Relaxed crystal structures

CoGaGeO5 (P4/nmm), relaxed in r2SCAN+U:
{"group": "P4/nmm", "origin": 2, "cell": {"a": 4.988, "c": 7.43}, "sites": [["Co", "2c", 0.25, 0.25, 0.2819], ["Ga", "2a", 0.75, 0.25, 0], ["Ge", "2c", 0.25, 0.25, 0.7497], ["O", "2c", 0.25, 0.25, 0.5157], ["O", "8j", 0.0032, 0.0032, 0.8336]]}

CoGaGeO5 (Pnnm), relaxed in r2SCAN+U:
{"group": "Pnnm", "cell": {"a": 7.895, "b": 8.139, "c": 5.8}, "sites": [["Co", "4e", 0, 0, 0.2461], ["Ga", "4g", 0.3633, 0.139, 0.5], ["Ge", "4g", 0.2444, 0.2433, 0], ["O", "4g", 0.4232, 0.3675, 0.5], ["O", "4g", 0.4359, 0.3545, 0], ["O", "4g", 0.0986, 0.4002, 0], ["O", "8h", 0.2192, 0.1182, 0.2441]]}

CoGaGeO5 (P-1), relaxed in r2SCAN+U:
{"group": "P-1", "cell": {"a": 7.333, "b": 8.101, "c": 5.744, "alpha": 90.78, "beta": 100.87, "gamma": 105.84}, "sites": [["Co", "2i", 0.3128, 0.7022, 0.4542], ["Co", "2i", 0.2993, 0.7, 0.9507], ["Ga", "2i", 0.1065, 0.3875, 0.64], ["Ga", "2i", 0.1112, 0.9171, 0.166], ["Ge", "2i", 0.3089, 0.0617, 0.7129], ["Ge", "2i", 0.3036, 0.3399, 0.1884], ["O", "2i", 0.1078, 0.1492, 0.1315], ["O", "2i", 0.1216, 0.6791, 0.1783], ["O", "2i", 0.2864, 0.4631, 0.9421], ["O", "2i", 0.2932, 0.9322, 0.9534], ["O", "2i", 0.1091, 0.151, 0.6623], ["O", "2i", 0.1216, 0.6347, 0.6396], ["O", "2i", 0.2928, 0.4593, 0.4387], ["O", "2i", 0.299, 0.9364, 0.459], ["O", "2i", 0.5112, 0.2638, 0.2445], ["O", "2i", 0.5114, 0.2458, 0.7606]]}

CoGaGeO5 (P2/m), relaxed in r2SCAN+U:
{"group": "P2/m", "cell": {"a": 11.059, "b": 2.939, "c": 9.943, "beta": 98.54}, "sites": [["Co", "2m", 0.8198, 0, 0.8855], ["Co", "2n", 0.5962, 0.5, 0.8031], ["Ga", "2m", 0.6509, 0, 0.1158], ["Ga", "2n", 0.7586, 0.5, 0.5788], ["Ge", "2n", 0.9205, 0.5, 0.184], ["Ge", "1g", 0.5, 0, 0.5], ["Ge", "1c", 0, 0, 0.5], ["O", "2m", 0.6536, 0, 0.9248], ["O", "2n", 0.7602, 0.5, 0.7658], ["O", "2n", 0.8576, 0.5, 1.0021], ["O", "2m", 0.5631, 0, 0.6827], ["O", "2m", 0.809, 0, 0.2081], ["O", "2n", 0.6068, 0.5, 0.4757], ["O", "2n", 0.5659, 0.5, 0.1509], ["O", "2m", 0.8358, 0, 0.5285], ["O", "2m", 0.0246, 0, 0.1731], ["O", "2n", 0.9677, 0.5, 0.3787]]}

CoGaO3 (C2/m), no spin, relaxed in r2SCAN+U:
{"group": "C2/m", "cell": {"a": 11.849, "b": 2.962, "c": 5.72, "beta": 103.74}, "sites": [["Ga", "4i", 0.0928, 0, 0.8088], ["Co", "4i", 0.3371, 0, 0.6681], ["O", "4i", 0.174, 0, 0.1255], ["O", "4i", 0.1727, 0, 0.5589], ["O", "4i", 0.4982, 0, 0.2502]]}

CoGaGeO5 (Cc), relaxed in r2SCAN+U:
{"group": "Cc", "cell": {"a": 9.743, "b": 4.859, "c": 6.748, "beta": 110.67}, "sites": [["Co", "4a", 0, 0.0053, 0], ["Ge", "4a", 0.1299, 0.4995, 0.2252], ["Ga", "4a", 0.8576, 0.5052, 0.7757], ["O", "4a", 0.0033, 0.8008, 0.2493], ["O", "4a", 0.9237, 0.3419, 0.058], ["O", "4a", 0.093, 0.6687, 0.958], ["O", "4a", 0.8093, 0.8539, 0.8521], ["O", "4a", 0.1812, 0.1679, 0.1478]]}

CoGaGeO5 (P21/c), relaxed in r2SCAN+U:
{"group": "P2_1/c", "cell": {"a": 8.103, "b": 5.757, "c": 14.385, "beta": 106.58}, "sites": [["Co", "4e", 0.7059, 0.3708, 0.1573], ["Ga", "4e", 0.7036, 0.8741, 0.154], ["Ga", "4e", 0.3874, 0.6104, 0.0518], ["Co", "4e", 0.9091, 0.13, 0.0518], ["Ge", "4e", 0.0578, 0.6293, 0.146], ["Ge", "4e", 0.3321, 0.1135, 0.1467], ["O", "4e", 0.1421, 0.1048, 0.0471], ["O", "4e", 0.6822, 0.1481, 0.0593], ["O", "4e", 0.459, 0.8728, 0.1401], ["O", "4e", 0.9359, 0.8819, 0.1438], ["O", "4e", 0.149, 0.6356, 0.0473], ["O", "4e", 0.6366, 0.6017, 0.0615], ["O", "4e", 0.4578, 0.3613, 0.1448], ["O", "4e", 0.9402, 0.3725, 0.1482], ["O", "4e", 0.2618, 0.1204, 0.2516], ["O", "4e", 0.2387, 0.624, 0.2498]]}

CoGaGeO5 (Pnma), relaxed in r2SCAN+U:
{"group": "Pbnm", "cell": {"a": 7.602, "b": 7.697, "c": 6.045}, "sites": [["Co", "4a", 0, 0, 0], ["Ga", "4c", 0.1448, 0.3358, 0.25], ["Ge", "4c", 0.1575, 0.3269, 0.75], ["O", "4c", 0.3802, 0.3961, 0.75], ["O", "4c", 0.3736, 0.4102, 0.25], ["O", "4c", 0.4722, 0.0066, 0.75], ["O", "8d", 0.1442, 0.2015, 0.5064]]}

GaAlGeO5 (P-1), no spin, relaxed in r2SCAN+U:
{"group": "P-1", "cell": {"a": 7.36, "b": 8.128, "c": 5.763, "alpha": 89.65, "beta": 101.49, "gamma": 106.13}, "sites": [["Al", "2i", 0.3196, 0.7054, 0.4538], ["Ga", "2i", 0.2976, 0.6996, 0.9507], ["Ga", "2i", 0.1016, 0.3866, 0.638], ["Al", "2i", 0.1094, 0.9139, 0.1614], ["Ge", "2i", 0.2959, 0.0624, 0.7036], ["Ge", "2i", 0.2928, 0.3297, 0.1909], ["O", "2i", 0.1017, 0.1377, 0.1254], ["O", "2i", 0.1227, 0.6878, 0.181], ["O", "2i", 0.2817, 0.4567, 0.9453], ["O", "2i", 0.2849, 0.9359, 0.9505], ["O", "2i", 0.0977, 0.15, 0.6657], ["O", "2i", 0.1241, 0.634, 0.6337], ["O", "2i", 0.2854, 0.4557, 0.4312], ["O", "2i", 0.2897, 0.9397, 0.4537], ["O", "2i", 0.5071, 0.2656, 0.256], ["O", "2i", 0.5053, 0.2394, 0.7473]]}

GaAlGeO5 (P2/m), no spin, relaxed in r2SCAN+U:
{"group": "P2/m", "cell": {"a": 11.125, "b": 2.922, "c": 10.026, "beta": 99.72}, "sites": [["Al", "2m", 0.8265, 0, 0.8882], ["Al", "2n", 0.5881, 0.5, 0.7991], ["Ga", "2m", 0.6503, 0, 0.1088], ["Ga", "2n", 0.7622, 0.5, 0.5822], ["Ge", "2n", 0.919, 0.5, 0.1849], ["Ge", "1g", 0.5, 0, 0.5], ["Ge", "1c", 0, 0, 0.5], ["O", "2m", 0.6532, 0, 0.9222], ["O", "2n", 0.7601, 0.5, 0.7659], ["O", "2n", 0.8623, 0.5, 1.002], ["O", "2m", 0.554, 0, 0.684], ["O", "2m", 0.8077, 0, 0.2051], ["O", "2n", 0.6084, 0.5, 0.482], ["O", "2n", 0.5646, 0.5, 0.1455], ["O", "2m", 0.8373, 0, 0.5286], ["O", "2m", 0.0256, 0, 0.1769], ["O", "2n", 0.9656, 0.5, 0.3788]]}

CoGaGeO5 (Cc), relaxed in r2SCAN+U:
{"group": "Cc", "cell": {"a": 12.087, "b": 4.749, "c": 5.181, "beta": 101.51}, "sites": [["Ge", "4a", 0, 0.753, 0], ["Co", "4a", 0.1856, 0.7448, 0.4178], ["Ga", "4a", 0.3123, 0.7449, 0.0479], ["O", "4a", 0.9525, 0.0724, 0.1744], ["O", "4a", 0.0412, 0.5807, 0.331], ["O", "4a", 0.1484, 0.0946, 0.5737], ["O", "4a", 0.2416, 0.5539, 0.7389], ["O", "4a", 0.3417, 0.105, 0.926]]}

CoGaGeO5 (Cc), relaxed in r2SCAN+U:
{"group": "Cc", "cell": {"a": 60.07, "b": 4.724, "c": 5.196, "beta": 92.9}, "sites": [["Ge", "4a", 0, 0.7553, 0], ["Ge", "4a", 0.0392, 0.7502, 0.3291], ["Ge", "4a", 0.0784, 0.7505, 0.6543], ["Ge", "4a", 0.1177, 0.751, 0.9795], ["Ge", "4a", 0.1569, 0.7451, 0.3083], ["Ga", "4a", 0.1942, 0.7479, 0.6785], ["Ga", "4a", 0.2228, 0.2573, 0.7512], ["Ga", "4a", 0.258, 0.2413, 0.1563], ["Co", "4a", 0.283, 0.7468, 0.245], ["Co", "4a", 0.3184, 0.7474, 0.6068], ["Co", "4a", 0.3409, 0.2493, 0.7074], ["Co", "4a", 0.3763, 0.2516, 0.0723], ["Co", "4a", 0.3991, 0.7542, 0.1747], ["Ga", "4a", 0.4345, 0.7464, 0.5579], ["Ga", "4a", 0.4626, 0.2538, 0.6303], ["O", "4a", 0.99, 0.066, 0.1968], ["O", "4a", 0.0109, 0.5719, 0.3047], ["O", "4a", 0.0284, 0.0781, 0.5241], ["O", "4a", 0.0505, 0.5743, 0.6312], ["O", "4a", 0.0672, 0.0753, 0.8509], ["O", "4a", 0.0898, 0.5752, 0.9565], ["O", "4a", 0.1065, 0.0744, 0.1762], ["O", "4a", 0.1287, 0.5778, 0.2832], ["O", "4a", 0.1462, 0.0716, 0.5029], ["O", "4a", 0.1671, 0.5642, 0.6101], ["O", "4a", 0.1868, 0.0973, 0.8279], ["O", "4a", 0.2096, 0.5569, 0.9575], ["O", "4a", 0.2277, 0.0968, 0.1037], ["O", "4a", 0.2528, 0.6022, 0.2922], ["O", "4a", 0.2715, 0.0544, 0.4456], ["O", "4a", 0.2894, 0.5962, 0.5817], ["O", "4a", 0.312, 0.0983, 0.7685], ["O", "4a", 0.3298, 0.5547, 0.9071], ["O", "4a", 0.3473, 0.0981, 0.0473], ["O", "4a", 0.3701, 0.6008, 0.2318], ["O", "4a", 0.3878, 0.055, 0.3742], ["O", "4a", 0.4051, 0.5945, 0.5126], ["O", "4a", 0.4294, 0.1006, 0.7049], ["O", "4a", 0.4478, 0.5573, 0.8488], ["O", "4a", 0.4703, 0.0963, 0.9807]]}

CoGaGeO5 (P-1), relaxed in r2SCAN+U:
{"group": "P-1", "cell": {"a": 6.414, "b": 7.448, "c": 7.531, "alpha": 64.69, "beta": 89.93, "gamma": 89.07}, "sites": [["Co", "2i", 0.0542, 0.4518, 0.1992], ["Co", "2i", 0.1507, 0.346, 0.6012], ["Ga", "2i", 0.2429, 0.8702, 0.8573], ["Ga", "2i", 0.3534, 0.7577, 0.3006], ["Ge", "2i", 0.2707, 0.2455, 0.9912], ["Ge", "2i", 0.3463, 0.1534, 0.3963], ["O", "2i", 0.0313, 0.6871, 0.9508], ["O", "2i", 0.077, 0.2215, 0.4382], ["O", "2i", 0.1312, 0.5861, 0.3595], ["O", "2i", 0.1655, 0.1155, 0.8454], ["O", "2i", 0.2191, 0.4722, 0.7629], ["O", "2i", 0.2682, 0.0184, 0.2376], ["O", "2i", 0.3262, 0.3733, 0.1522], ["O", "2i", 0.3664, 0.9081, 0.6232], ["O", "2i", 0.424, 0.303, 0.5332], ["O", "2i", 0.4465, 0.7837, 0.0553]]}

GaAlGeO5 (P-1), no spin, relaxed in r2SCAN+U:
{"group": "P-1", "cell": {"a": 6.464, "b": 7.489, "c": 7.526, "alpha": 64.48, "beta": 89.6, "gamma": 88.78}, "sites": [["Al", "2i", 0.0497, 0.4487, 0.2022], ["Al", "2i", 0.1516, 0.3405, 0.6051], ["Ga", "2i", 0.2455, 0.868, 0.8622], ["Ga", "2i", 0.351, 0.7581, 0.3052], ["Ge", "2i", 0.2742, 0.2436, 0.991], ["Ge", "2i", 0.3463, 0.1534, 0.3973], ["O", "2i", 0.0425, 0.6823, 0.9525], ["O", "2i", 0.0815, 0.2242, 0.4424], ["O", "2i", 0.1318, 0.5893, 0.3617], ["O", "2i", 0.1692, 0.112, 0.8488], ["O", "2i", 0.2128, 0.4656, 0.764], ["O", "2i", 0.2684, 0.0197, 0.239], ["O", "2i", 0.3194, 0.3716, 0.1507], ["O", "2i", 0.3684, 0.9083, 0.6253], ["O", "2i", 0.4245, 0.3012, 0.5346], ["O", "2i", 0.448, 0.7831, 0.0593]]}
